Relaxed surfaces of ScMnB2 (Pnma)

Miller indices refer to the conventional cell with roughly a = 5.5 Å, b = 5.0 Å, c = 6.0 Å. A slab's termination, or an adsorbate's site, needn't be the most stable one. Unless it was free, the lattice is the bulk crystal's, which may come from another functional.

A (101) slab (48 B, 24 Mn and 24 Sc atoms), relaxed in r2SCAN:
96
Lattice="5.0655 0 0 0 16.462 0 0 0 26.1434" pbc="T T F"
Mn 1.266 3.942 7.377
Mn 1.266 12.173 7.377
Sc 3.799 2.635 7.623
Sc 1.266 6.93 7.594
Sc 3.799 10.866 7.623
Sc 1.266 15.161 7.594
B 2.974 0.345 8.326
B 4.624 0.345 8.326
B 2.974 8.576 8.326
B 4.624 8.576 8.326
B 2.944 4.836 8.478
B 4.654 4.836 8.478
B 2.944 13.067 8.478
B 4.654 13.067 8.478
Mn 1.266 1.499 8.852
Mn 1.266 9.73 8.852
Mn 3.799 6.736 8.99
Mn 3.799 14.967 8.99
B 0.388 3.461 9.352
B 2.145 3.461 9.352
B 0.388 11.692 9.352
B 2.145 11.692 9.352
B 0.397 7.883 9.694
B 2.136 7.883 9.694
B 0.397 16.114 9.694
B 2.136 16.114 9.694
Sc 1.266 5.65 10.244
Sc 1.266 13.881 10.244
Sc 3.799 1.474 10.386
Sc 3.799 9.705 10.386
Mn 3.799 4.32 10.462
Mn 3.799 12.551 10.462
Mn 1.266 0.198 11.576
Sc 1.266 3.056 11.648
Mn 1.266 8.429 11.576
Sc 1.266 11.287 11.648
Sc 3.799 7.086 11.726
Sc 3.799 15.317 11.726
B 2.935 4.867 12.378
B 4.664 4.867 12.378
B 2.935 13.098 12.378
B 4.664 13.098 12.378
B 2.932 1.052 12.635
B 4.666 1.052 12.635
B 2.932 9.283 12.635
B 4.666 9.283 12.635
Mn 3.799 2.986 13.086
Mn 1.266 6.035 13.057
Mn 3.799 11.217 13.086
Mn 1.266 14.266 13.057
B 0.4 7.969 13.508
B 2.133 7.969 13.508
B 0.4 16.2 13.508
B 2.133 16.2 13.508
B 0.402 4.154 13.765
B 2.131 4.154 13.765
B 0.402 12.385 13.765
B 2.131 12.385 13.765
Sc 1.266 1.935 14.417
Sc 1.266 10.166 14.417
Sc 3.799 5.965 14.495
Sc 3.799 14.196 14.495
Mn 3.799 0.592 14.567
Mn 3.799 8.823 14.567
Mn 1.266 4.701 15.681
Mn 1.266 12.932 15.681
Sc 1.266 7.547 15.757
Sc 1.266 15.778 15.757
Sc 3.799 3.37 15.9
Sc 3.799 11.601 15.9
B 2.93 1.137 16.449
B 4.669 1.137 16.449
B 2.93 9.368 16.449
B 4.669 9.368 16.449
B 2.921 5.56 16.792
B 4.677 5.56 16.792
B 2.921 13.791 16.792
B 4.677 13.791 16.792
Mn 1.266 2.285 17.154
Mn 1.266 10.516 17.154
Mn 3.799 7.522 17.292
Mn 3.799 15.753 17.292
B 0.411 4.185 17.666
B 2.122 4.185 17.666
B 0.411 12.416 17.666
B 2.122 12.416 17.666
B 0.441 0.445 17.818
B 2.091 0.445 17.818
B 0.441 8.676 17.818
B 2.091 8.676 17.818
Sc 3.799 2.091 18.55
Sc 1.266 6.385 18.521
Sc 3.799 10.322 18.55
Sc 1.266 14.616 18.521
Mn 3.799 5.079 18.767
Mn 3.799 13.31 18.767

A (201) slab (80 B, 40 Mn and 40 Sc atoms), relaxed in r2SCAN:
160
Lattice="5.0655 0 0 0 26.7756 0 0 0 26.7989" pbc="T T F"
Sc 1.266 7.098 7.475
Sc 1.266 20.486 7.475
B 2.977 8.817 7.682
B 4.621 8.817 7.682
B 2.977 22.205 7.682
B 4.621 22.205 7.682
Sc 1.266 1.085 7.795
Mn 1.266 10.16 7.829
B 0.439 12.159 7.832
B 2.093 12.159 7.832
Sc 1.266 14.473 7.795
Mn 1.266 23.548 7.829
B 0.439 25.547 7.832
B 2.093 25.547 7.832
Mn 1.266 4.18 8.214
Mn 1.266 17.568 8.214
Mn 3.799 13.268 8.457
Mn 3.799 26.656 8.457
Sc 3.799 3.116 8.758
Sc 3.799 16.504 8.758
Mn 3.799 7.348 8.905
Mn 3.799 20.736 8.905
B 2.938 5.42 8.969
B 4.66 5.42 8.969
B 2.938 18.808 8.969
B 4.66 18.808 8.969
Sc 3.799 10.621 9.086
Sc 3.799 24.009 9.086
B 0.396 8.662 9.188
B 2.137 8.662 9.188
B 0.396 22.05 9.188
B 2.137 22.05 9.188
B 2.933 1.13 10.034
B 4.666 1.13 10.034
B 2.933 14.518 10.034
B 4.666 14.518 10.034
Sc 1.266 12.555 10.055
Sc 1.266 25.942 10.055
B 0.388 4.401 10.221
B 2.145 4.401 10.221
B 0.388 17.789 10.221
B 2.145 17.789 10.221
Mn 1.266 2.416 10.312
Mn 1.266 15.804 10.312
Sc 1.266 6.74 10.406
Sc 1.266 20.128 10.406
Mn 1.266 9.788 10.796
Mn 1.266 23.176 10.796
Mn 3.799 5.543 11.007
Mn 3.799 18.931 11.007
Sc 3.799 8.596 11.326
Sc 3.799 21.984 11.326
Mn 3.799 12.937 11.362
Mn 3.799 26.325 11.362
B 2.935 10.965 11.508
B 4.663 10.965 11.508
B 2.935 24.353 11.508
B 4.663 24.353 11.508
B 0.402 0.886 11.614
B 2.13 0.886 11.614
B 0.402 14.274 11.614
B 2.13 14.274 11.614
Sc 3.799 2.812 11.746
Sc 3.799 16.2 11.746
Sc 1.266 4.719 12.512
Sc 1.266 18.107 12.512
B 2.933 6.675 12.627
B 4.665 6.675 12.627
B 2.933 20.063 12.627
B 4.665 20.063 12.627
B 0.396 9.978 12.759
B 2.136 9.978 12.759
B 0.396 23.366 12.759
B 2.136 23.366 12.759
Mn 1.266 8.002 12.931
Sc 1.266 12.331 12.923
Mn 1.266 21.39 12.931
Sc 1.266 25.719 12.923
Mn 1.266 1.97 13.278
Mn 1.266 15.358 13.278
Mn 3.799 11.13 13.521
Mn 3.799 24.518 13.521
Sc 3.799 0.769 13.876
Mn 3.799 5.097 13.868
Sc 3.799 14.157 13.876
Mn 3.799 18.485 13.868
B 2.929 3.122 14.04
B 4.669 3.122 14.04
B 2.929 16.51 14.04
B 4.669 16.51 14.04
B 0.4 6.425 14.172
B 2.132 6.425 14.172
B 0.4 19.812 14.172
B 2.132 19.812 14.172
Sc 3.799 8.381 14.287
Sc 3.799 21.768 14.287
Sc 1.266 10.287 15.052
Sc 1.266 23.675 15.052
B 2.935 12.214 15.185
B 4.663 12.214 15.185
B 2.935 25.602 15.185
B 4.663 25.602 15.185
B 0.402 2.135 15.291
B 2.131 2.135 15.291
B 0.402 15.523 15.291
B 2.131 15.523 15.291
Mn 1.266 0.163 15.437
Mn 1.266 13.55 15.437
Sc 1.266 4.504 15.473
Sc 1.266 17.892 15.473
Mn 1.266 7.557 15.791
Mn 1.266 20.945 15.791
Mn 3.799 3.312 16.003
Mn 3.799 16.7 16.003
Sc 3.799 6.359 16.393
Sc 3.799 19.747 16.393
Mn 3.799 10.684 16.487
Mn 3.799 24.072 16.487
B 2.921 8.699 16.578
B 4.678 8.699 16.578
B 2.921 22.087 16.578
B 4.678 22.087 16.578
Sc 3.799 0.545 16.743
Sc 3.799 13.933 16.743
B 0.4 11.97 16.765
B 2.133 11.97 16.765
B 0.4 25.358 16.765
B 2.133 25.358 16.765
B 2.929 4.437 17.611
B 4.669 4.437 17.611
B 2.929 17.825 17.611
B 4.669 17.825 17.611
Sc 1.266 2.478 17.712
Sc 1.266 15.866 17.712
B 0.405 7.679 17.83
B 2.127 7.679 17.83
B 0.405 21.067 17.83
B 2.127 21.067 17.83
Mn 1.266 5.751 17.894
Mn 1.266 19.139 17.894
Sc 1.266 9.983 18.04
Sc 1.266 23.371 18.04
Mn 1.266 13.219 18.342
Mn 1.266 26.607 18.342
Mn 3.799 8.919 18.585
Mn 3.799 22.307 18.585
B 2.972 0.94 18.967
B 4.626 0.94 18.967
Mn 3.799 2.939 18.969
Sc 3.799 12.014 19.004
B 2.972 14.328 18.967
B 4.626 14.328 18.967
Mn 3.799 16.327 18.969
Sc 3.799 25.402 19.004
B 0.445 4.283 19.117
B 2.088 4.283 19.117
B 0.445 17.671 19.117
B 2.088 17.671 19.117
Sc 3.799 6.002 19.324
Sc 3.799 19.39 19.324
